Relaxed point defects in Bi2Si2O7 (C2/m)

Each is one defect in a periodic cell, named by the atoms that it adds and removes. Nearby atoms may have rearranged, and its site needn't be the most stable one. Unless it was free, the lattice is the bulk crystal's, which may come from another functional.

One interstitial As atom (AsBi16O56Si16, charge -3), loosely relaxed in r2SCAN:
89
Lattice="5.4396 0 9.297 7.0934 9.2706 0.015 -7.0934 9.2706 -0.015" pbc="T T T"
Bi -0.046 2.841 0.213
Bi -3.629 11.122 0.291
Bi 3.549 11.096 0.251
O 4.974 6 1.016
O 1.416 7.919 1.027
O 0.733 13.729 1.032
O 1.651 17.103 0.954
O -2.062 6.09 1.141
O -1.841 12.592 1.064
O 1.385 1.204 1.252
O -2.803 9.097 1.32
O 4.244 9.127 1.292
O 5.143 12.667 1.309
O 0.666 4.859 1.35
O 1.68 10.602 1.38
Si -2.319 13.922 1.864
Si 1.153 18.307 1.933
Si -2.388 4.764 2.039
Si 1.211 9.183 2.021
O 3.165 4.355 2.107
O 3.071 13.87 2.237
O 6.672 8.832 2.327
O -0.379 9.453 2.319
Si 1.441 13.858 2.464
Si 1.66 4.734 2.651
Si 5.091 9.038 2.69
Si -1.957 9.325 2.707
O 1.012 15.267 3.145
O -2.492 10.771 3.233
O -1.559 13.902 3.331
O 1.994 18.317 3.349
O 2.007 9.022 3.443
O 1.147 3.425 3.458
O 1.671 6.071 3.518
O 4.861 10.447 3.458
O 1.121 12.639 3.477
O 5.406 14.089 3.505
O 4.651 7.75 3.587
O -2.134 8.231 3.865
Bi 2.971 16.372 3.898
Bi 2.797 11.009 4.424
Bi -0.794 12.006 4.497
Bi 6.276 12.309 4.486
Bi 2.729 1.703 4.597
Bi 6.394 6.292 4.68
Bi 2.783 7.399 4.825
Bi -0.97 6.659 5.592
O 4.343 3.117 5.694
O 0.879 10.753 5.747
O 7.789 10.798 5.742
O 4.175 12.366 5.697
O 4.392 5.818 5.843
O 3.88 15.021 5.799
O 3.51 9.505 5.86
O -0.214 13.62 5.94
O 3.477 0.281 6.003
O 6.979 13.827 6.022
O 0.793 8.092 6.059
O 7.24 8.212 6.14
As 8.776 7.04 6.224
Si 4.016 4.431 6.593
Si 3.754 13.633 6.615
Si 0.445 9.534 6.726
O 2.391 4.361 6.787
Si 7.31 9.698 6.815
O -1.175 9.656 6.982
O 2.227 13.445 7.147
Si 4.166 9.6 7.343
O 5.764 10.019 7.259
Si 7.955 13.681 7.338
Si 4.315 0.29 7.368
Si 0.617 13.626 7.359
O 4.761 13.7 7.911
O 4.716 4.462 8.069
O 3.997 8.158 8.051
O 8.268 9.554 8.126
O 0.678 5.728 8.236
O 1.205 9.512 8.165
O 3.572 10.83 8.22
O 0.242 12.295 8.226
O 7.579 12.348 8.164
O 3.934 1.579 8.292
O 7.381 5.678 8.266
O 11.128 8.229 8.288
Bi 5.593 15.741 8.753
Bi 9.126 7.474 9.123
Bi 5.507 6.426 9.232
Bi 2.009 7.525 9.15
Bi 5.421 12.019 9.244

One interstitial As atom (AsBi16O56Si16, charge -1), loosely relaxed in r2SCAN:
89
Lattice="5.4396 0 9.297 7.0934 9.2706 0.015 -7.0934 9.2706 -0.015" pbc="T T T"
Bi -3.679 11.069 0.033
Bi 3.478 11.049 0.094
Bi -0.126 12.015 0.235
Bi -0.165 2.92 0.257
O 1.58 7.806 1.017
O 1.475 1.208 1.088
O 5.033 6.058 1.092
O -1.977 6.183 1.069
O 1.73 17.071 1.112
O 0.681 4.902 1.246
O -2.841 9.17 1.209
O -2.109 12.654 1.243
O 4.835 12.787 1.202
O 4.266 9.099 1.266
O 1.652 10.514 1.275
O 0.672 13.922 1.277
Si 1.241 9.094 1.946
Si 1.229 18.387 1.927
Si 4.674 4.778 2.028
Si -2.446 4.906 1.994
O -0.377 9.171 2.209
O 6.734 8.889 2.259
O 3.083 4.86 2.437
O 3.059 14.373 2.381
Si 5.144 9.027 2.635
Si -1.97 9.177 2.608
Si 1.46 4.854 2.683
Si 1.475 14.103 2.7
O 1.079 3.426 3.348
O -5.063 9.301 3.336
O -1.577 4.827 3.371
O 5.546 4.765 3.429
O 2.029 9.03 3.379
O -2.32 10.558 3.387
O -2.286 7.881 3.535
O 4.924 10.406 3.456
O 1.246 12.731 3.524
O 0.954 15.406 3.531
O 1.074 6.129 3.62
O 4.713 7.74 3.561
Bi 2.827 1.912 4.433
Bi 2.862 10.997 4.384
Bi 6.321 12.134 4.534
Bi -0.703 12.124 4.558
Bi 2.607 16.823 4.638
Bi 6.152 6.437 4.805
Bi 2.616 7.433 4.789
Bi -0.992 6.468 4.866
O 0.939 10.784 5.645
O 4.323 3.231 5.709
O 7.794 8.116 5.723
O 7.828 10.805 5.669
O 3.94 14.566 5.708
O 0.599 8.091 5.779
O 3.397 9.374 5.846
O 3.381 0.374 5.871
O 4.166 5.866 5.919
O 4.263 12.038 5.864
O -0.079 13.744 5.935
O 6.934 13.745 5.976
Si 0.39 9.524 6.524
Si 7.464 9.479 6.552
Si 3.882 4.463 6.682
O -1.201 9.884 6.696
Si 3.81 13.326 6.743
O 5.858 9.494 6.894
O 2.277 4.34 7.021
As 4.052 16.199 6.956
Si 4.331 0.548 7.201
O 2.246 13.213 7.233
Si 4.256 9.435 7.252
Si 0.662 13.633 7.387
Si 7.764 13.686 7.385
O 3.946 8.044 8.028
O 1.145 9.427 7.97
O 8.292 9.427 7.96
O 3.919 1.86 8.063
O 4.73 4.53 8.092
O 7.568 5.799 8.141
O 4.755 13.527 8.07
O 0.367 5.795 8.179
O 3.858 10.682 8.22
O 7.175 3.113 8.28
O 11.25 8.592 8.262
O 7.374 12.376 8.286
Bi 5.539 6.484 9.119
Bi 9.15 7.449 9.05
Bi 1.993 7.483 9.148
Bi 5.542 15.649 9.255

One interstitial As atom (AsBi16O56Si16, charge +1), loosely relaxed in r2SCAN:
89
Lattice="5.4396 0 9.297 7.0934 9.2706 0.015 -7.0934 9.2706 -0.015" pbc="T T T"
Bi 0.08 15.618 0.004
Bi 0.012 2.904 0.102
Bi -3.602 11.033 0.103
Bi 3.58 11.057 0.094
Bi 3.318 7.102 1.023
O 1.236 8.124 0.952
O 1.443 1.153 1.089
O -2.05 6.038 1.063
O 4.971 12.606 1.141
O 1.662 17.004 1.126
O 0.766 4.828 1.196
O -2.819 9.157 1.221
O -1.845 12.393 1.191
O 0.706 13.917 1.24
O -1.909 15.067 1.192
O 4.278 9.094 1.269
O 1.583 10.726 1.326
Si -2.413 4.722 1.945
Si 1.203 18.347 1.948
Si 1.094 9.335 2.025
Si -2.278 13.709 2.016
O 3.175 4.392 2.273
O 6.709 8.847 2.299
O 3.104 13.973 2.371
O -0.461 9.416 2.492
Si 1.561 4.659 2.618
Si 5.141 9.087 2.677
Si -2.078 9.255 2.686
Si 1.504 13.963 2.686
O 1.034 3.291 3.306
O -1.529 4.729 3.327
O -5.066 9.218 3.345
O 2.035 9.109 3.352
O 4.916 10.479 3.446
O -2.498 10.652 3.398
O 1.355 5.988 3.524
O 4.61 7.757 3.481
O 1.137 12.638 3.542
O -1.53 13.774 3.456
O 1.156 15.326 3.504
O -2.392 7.917 3.572
Bi 2.734 1.896 4.501
Bi 2.812 11.083 4.463
Bi 6.199 6.376 4.645
Bi 6.292 12.117 4.58
Bi -0.897 6.418 4.667
Bi -0.755 12.041 4.67
Bi 2.628 16.782 4.669
Bi 2.649 7.48 4.818
O 7.531 8.117 5.577
O 4.243 3.236 5.741
O 4.207 12.492 5.75
O 3.437 0.244 5.817
O 4.302 5.938 5.835
O 0.632 8.048 5.842
O 3.523 9.418 5.816
O 0.994 10.751 5.757
O 7.802 10.778 5.759
O 4.301 15.196 5.817
O -0.133 13.82 5.905
O 6.972 13.842 5.916
Si 7.37 9.418 6.512
Si 3.917 4.564 6.617
Si 0.441 9.468 6.595
Si 3.901 13.826 6.625
O -1.168 9.782 6.802
O 2.314 4.672 6.931
O 2.304 13.863 7
O 5.871 9.593 7.13
Si 4.343 0.395 7.165
Si 7.787 4.578 7.34
Si 4.233 9.434 7.289
Si 7.823 13.832 7.32
As 9.428 7.588 7.716
O 8.412 9.173 7.815
O 4.735 4.543 8.036
O 3.898 8.022 8.007
O 4.756 13.818 8.033
O 4.034 17.546 7.995
O 3.904 1.627 8.122
O 7.426 5.965 8.122
O 1.177 9.379 8.051
O 0.309 5.894 8.151
O 3.773 10.717 8.177
O 0.326 12.513 8.19
O 7.582 12.491 8.21
Bi 5.411 6.486 9.11
Bi 1.931 7.456 9.173
Bi 5.442 12.028 9.264

One interstitial As atom (AsBi16O56Si16, charge +3), loosely relaxed in r2SCAN:
89
Lattice="5.4396 0 9.297 7.0934 9.2706 0.015 -7.0934 9.2706 -0.015" pbc="T T T"
Bi -0.044 6.345 0.046
Bi -3.479 7.466 -0.008
Bi -0.034 2.777 0.062
Bi 0.024 15.637 0.194
Bi 3.377 7.492 0.423
O -5.414 10.677 0.943
O 1.653 10.756 1.019
O -2 5.886 1.112
O 5.155 5.925 1.166
O 4.215 9.44 1.245
O -2.791 9.494 1.151
O -2.18 12.503 1.193
O 4.703 12.499 1.217
O 0.685 4.535 1.331
O 1.414 8.062 1.29
O 0.734 13.731 1.264
O 1.755 17.249 1.567
Si 1.227 0.226 1.961
Si 4.698 4.615 2.02
Si 1.192 9.518 1.996
Si 4.631 13.889 2.034
O 6.703 9.561 2.094
O -0.387 9.809 2.322
O 3.114 4.922 2.383
O 3.072 14.245 2.502
Si 5.145 9.415 2.616
Si -1.989 9.526 2.579
Si 1.538 4.622 2.718
Si 1.478 13.841 2.708
O -2.221 8.039 3.208
O 4.891 7.974 3.326
O 2.062 9.461 3.375
O -1.546 13.877 3.43
O 5.538 13.86 3.412
O 0.929 15.21 3.418
O 1.909 0.288 3.451
O 1.024 5.954 3.529
O 1.383 3.259 3.61
O -2.518 10.69 3.606
O 4.806 10.667 3.596
O 1.252 12.504 3.576
Bi 2.686 16.734 3.621
Bi 2.819 7.474 4.441
Bi -0.748 6.467 4.627
Bi 6.204 6.386 4.702
Bi 2.709 11.068 4.737
Bi -0.87 12.077 4.68
Bi 6.197 12.144 4.737
Bi 2.646 1.878 4.844
O 0.87 7.821 5.623
O 4.288 3.377 5.738
O 4.124 6.029 5.796
O 8.153 7.779 5.785
O 3.443 9.08 5.825
O 0.805 10.561 5.803
O 4.312 12.731 5.799
O 6.979 4.631 5.929
O -0.153 4.761 5.921
O 7.701 10.482 5.919
O 3.603 15.339 5.946
O 3.425 17.981 6.137
Si 0.498 9.145 6.521
Si 3.859 4.66 6.642
Si 7.462 9.073 6.646
O -1.121 9.053 6.711
O 5.885 8.712 6.823
Si 3.74 13.872 6.771
As 2.593 16.554 6.898
O 2.269 4.474 6.996
Si 4.311 9.035 7.219
O 2.211 13.494 7.215
Si -2.589 9.175 7.345
Si 7.681 4.528 7.411
Si 7.77 13.95 7.351
O 4.115 1.344 7.921
O 1.223 9.13 7.982
O 4.116 10.456 7.961
O 7.169 3.164 8.138
O 4.704 4.641 8.055
O 3.86 7.761 8.148
O 8.258 9.036 8.085
O 7.309 12.593 8.139
O 4.702 14.053 8.078
O 0.432 6.031 8.202
O 7.444 5.885 8.267
O 4.17 17.197 8.358
Bi 1.986 11.082 9.063
Bi 8.994 11.116 9.129
Bi 5.442 12.047 9.27

One interstitial As atom (AsBi16O56Si16, charge -2, atomic moments summing to 0.7 μB), loosely relaxed in r2SCAN:
89
Lattice="5.4396 0 9.297 7.0934 9.2706 0.015 -7.0934 9.2706 -0.015" pbc="T T T"
Bi -0.043 2.846 0.217
Bi 3.541 11.145 0.223
Bi -3.665 11.076 0.277
O 5.187 6.062 0.978
O 1.44 7.916 1.036
O 0.711 13.84 1.045
O 1.61 17.018 1.01
O -2.032 6.05 1.103
O -1.967 12.667 1.06
O 1.321 1.127 1.174
O -2.82 9.034 1.336
O 4.248 9.194 1.265
O 1.709 10.61 1.317
O 0.669 4.909 1.363
O 5.214 12.617 1.472
Si -2.291 14.032 1.875
Si 1.116 18.27 1.942
Si 1.232 9.21 1.991
Si -2.355 4.775 2.066
O 3.193 4.794 2.194
O 3.091 13.894 2.227
O 6.644 8.783 2.345
O -0.366 9.493 2.256
Si 1.463 13.876 2.482
Si 1.631 4.851 2.69
Si 5.06 9.01 2.678
Si -1.924 9.285 2.688
O 1.041 15.242 3.249
O -2.486 10.7 3.27
O -1.496 13.925 3.319
O 1.973 18.327 3.344
O 1.261 3.444 3.411
O 2.013 9.069 3.426
O 1.117 12.591 3.393
O -1.661 4.913 3.527
O 4.589 7.68 3.495
O 4.844 10.372 3.525
O 1.398 6.118 3.664
O -2.012 8.147 3.824
Bi 2.926 16.394 3.94
Bi 6.328 12.266 4.404
Bi 2.841 11.021 4.458
Bi -0.771 11.994 4.501
Bi 2.762 1.702 4.627
Bi 6.325 6.28 4.715
Bi 2.747 7.419 4.805
Bi -0.921 6.599 5.281
O 4.338 3.108 5.693
O 0.869 10.742 5.742
O 7.727 10.826 5.749
O 4.276 12.381 5.673
O 3.943 15.053 5.802
O 4.329 5.792 5.851
O 3.506 9.497 5.893
O -0.21 13.606 5.943
O 6.974 13.755 5.935
O 3.496 0.26 6.013
O 0.77 8.077 5.975
As 8.697 7.075 6.245
O 7.187 8.237 6.167
Si 3.975 4.403 6.613
Si 3.812 13.644 6.587
Si 0.446 9.496 6.699
O 2.357 4.273 6.848
Si 7.28 9.727 6.84
O -1.158 9.613 6.99
O 2.258 13.437 7.042
O 5.748 10.025 7.343
Si 0.659 13.591 7.347
Si 7.884 13.653 7.298
Si 4.341 0.267 7.38
Si 4.148 9.599 7.38
O 4.762 13.692 7.93
O 4.704 4.445 8.075
O 0.586 5.756 8.113
O 3.964 8.164 8.098
O 1.23 9.45 8.133
O 8.297 9.586 8.113
O 3.555 10.85 8.238
O 0.294 12.259 8.226
O 7.469 12.361 8.182
O 3.978 1.559 8.315
O 7.426 5.625 8.28
O 4.062 17.465 8.271
Bi 5.577 15.675 8.935
Bi 9.155 7.512 9.109
Bi 5.551 6.424 9.211
Bi 2.023 7.473 9.159
Bi 5.365 12.029 9.285

One interstitial As atom (AsBi16O56Si16, atomic moments summing to 0.6 μB), loosely relaxed in r2SCAN:
89
Lattice="5.4396 0 9.297 7.0934 9.2706 0.015 -7.0934 9.2706 -0.015" pbc="T T T"
Bi -0.112 12.032 0.009
Bi -0.035 2.828 0.171
Bi -3.676 11.059 0.234
Bi 3.547 11.178 0.158
O 1.518 7.915 1.038
O -2.073 6.018 1.061
O 5.187 6.09 1.094
O -2.036 12.689 1.103
O 0.698 13.84 1.119
O 1.624 16.965 1.121
O 1.353 1.116 1.208
O 0.68 4.869 1.309
O -2.836 9.05 1.287
O 4.271 9.214 1.296
O 1.729 10.637 1.27
O 5.221 12.589 1.454
Si 1.26 9.238 1.949
Si -2.355 4.747 2.03
Si 4.743 4.77 1.951
Si 1.138 18.271 1.986
O -0.35 9.498 2.146
O 3.146 4.924 2.283
O 3.1 13.837 2.303
O 6.663 8.794 2.391
Si -1.893 9.26 2.613
Si 1.464 13.812 2.554
Si 1.559 4.843 2.69
Si 5.079 9.028 2.711
O -2.434 10.618 3.331
O 1.263 3.433 3.421
O 5.543 4.661 3.39
O 2.004 9.111 3.411
O 1.086 12.495 3.398
O 1.057 15.162 3.365
O 1.992 18.294 3.396
O -1.6 4.923 3.47
O 4.613 7.684 3.527
O 1.16 6.125 3.632
O -1.947 8.015 3.638
O 4.842 10.368 3.577
Bi 2.922 16.339 3.884
Bi 6.359 12.155 4.438
Bi 2.843 11.045 4.499
Bi 2.798 1.671 4.619
Bi -0.766 11.996 4.593
Bi 6.165 6.313 4.677
Bi 2.668 7.474 4.797
Bi -0.83 6.472 4.915
O 4.26 3.136 5.733
O 4.318 12.432 5.687
O 4.297 5.821 5.84
O 0.865 10.742 5.752
O 7.725 10.811 5.759
O 4.144 15.139 5.847
O 0.755 8.062 5.921
O 3.467 9.436 5.887
O -0.153 13.704 5.908
O 6.985 13.717 5.884
O 3.443 0.157 6.014
O 7.369 8.197 6.132
As 8.944 7.224 6.344
Si 3.927 4.446 6.64
Si 3.891 13.716 6.597
Si 0.425 9.465 6.666
Si 7.295 9.687 6.836
O -1.186 9.571 6.908
O 2.321 4.431 6.966
O 2.301 13.572 6.973
O 5.747 9.899 7.298
Si 0.702 13.668 7.318
Si 7.808 13.722 7.299
Si 4.334 0.212 7.372
Si 4.135 9.543 7.373
O 0.373 5.858 8.02
O 4.76 13.731 7.994
O 4.73 4.482 8.068
O 3.926 8.11 8.09
O 1.18 9.421 8.117
O 8.293 9.563 8.12
O 7.453 5.749 8.179
O 3.573 10.826 8.206
O 0.336 12.345 8.2
O 7.429 12.43 8.211
O 3.98 1.527 8.273
O 4.092 17.418 8.278
Bi 1.997 7.464 9.125
Bi 5.552 6.421 9.178
Bi 9.148 7.539 9.237
Bi 5.535 15.649 9.172

One interstitial As atom (AsBi16O56Si16, charge +2, atomic moments summing to 0.7 μB), loosely relaxed in r2SCAN:
89
Lattice="5.4396 0 9.297 7.0934 9.2706 0.015 -7.0934 9.2706 -0.015" pbc="T T T"
Bi 0.036 12.018 0.018
Bi -0.025 15.624 0.04
Bi 0.01 6.388 0.069
Bi 3.466 7.499 0.285
O 1.551 1.447 1.042
O -1.96 5.923 1.122
O 1.756 10.782 1.116
O 5.197 5.95 1.167
O -2.07 12.511 1.171
O 4.979 12.49 1.188
O 0.7 4.545 1.311
O 1.419 8.082 1.283
O -2.861 9.408 1.284
O 4.245 9.429 1.273
O 0.671 13.756 1.26
O 1.397 17.294 1.413
Si 1.087 0.248 2.013
Si 1.22 9.519 2.009
Si -2.344 13.89 1.978
Si 4.722 13.865 1.991
O -0.376 9.883 2.228
O 3.155 4.858 2.294
O 3.103 14.056 2.329
O 6.62 9.744 2.411
Si -1.928 9.534 2.632
Si 1.589 4.601 2.698
Si 5.027 9.457 2.712
Si 1.504 13.783 2.664
Bi 2.835 16.637 3.214
O 1.98 0.172 3.404
O 4.809 8.012 3.416
O -2.039 8.104 3.396
O -1.533 13.89 3.411
O 5.516 13.892 3.423
O 1.062 15.166 3.428
O 1.089 5.895 3.55
O 1.979 9.436 3.458
O 1.267 12.459 3.541
O 1.461 3.217 3.558
O -2.471 10.742 3.601
O 4.549 10.709 3.645
Bi 2.73 7.468 4.487
Bi 6.204 6.41 4.626
Bi -0.801 6.423 4.703
Bi -0.839 12.089 4.697
Bi 6.22 12.096 4.651
Bi 2.675 1.824 4.817
Bi 2.642 11.045 4.865
O 0.846 7.775 5.746
O 4.315 3.338 5.774
O 4.179 6.021 5.751
O 7.832 8.033 5.774
O 0.53 10.463 5.85
O 7.007 4.701 5.914
O 3.402 9.1 5.888
O 4.413 12.524 5.854
O 6.977 13.879 5.926
O 4.242 15.239 5.926
O 7.669 10.674 6.012
As 2.446 16.508 5.984
O 3.361 18.072 6.05
Si 3.907 4.669 6.621
Si 0.349 9.062 6.625
Si 3.947 13.833 6.698
Si 7.372 9.275 6.758
O 2.324 4.477 6.981
O -1.233 8.752 6.964
O 2.336 13.651 6.996
O 5.799 9.033 7.076
Si 7.824 4.626 7.341
Si 4.185 9.122 7.32
Si 7.819 13.885 7.333
Si 4.319 18.293 7.418
O 4.063 1.221 7.986
O 4.76 4.711 8.024
O 1.167 9.146 8.047
O 0.474 6.008 8.121
O 8.27 9.141 8.119
O 3.848 10.51 8.075
O 0.247 12.56 8.121
O 4.748 13.862 8.127
O 7.584 5.991 8.197
O 3.803 7.781 8.193
O 7.391 12.599 8.235
O 3.828 17.066 8.376
Bi 5.458 2.826 9.248
Bi 1.895 7.437 9.245
Bi 1.942 11.081 9.205
Bi 9.05 11.105 9.168
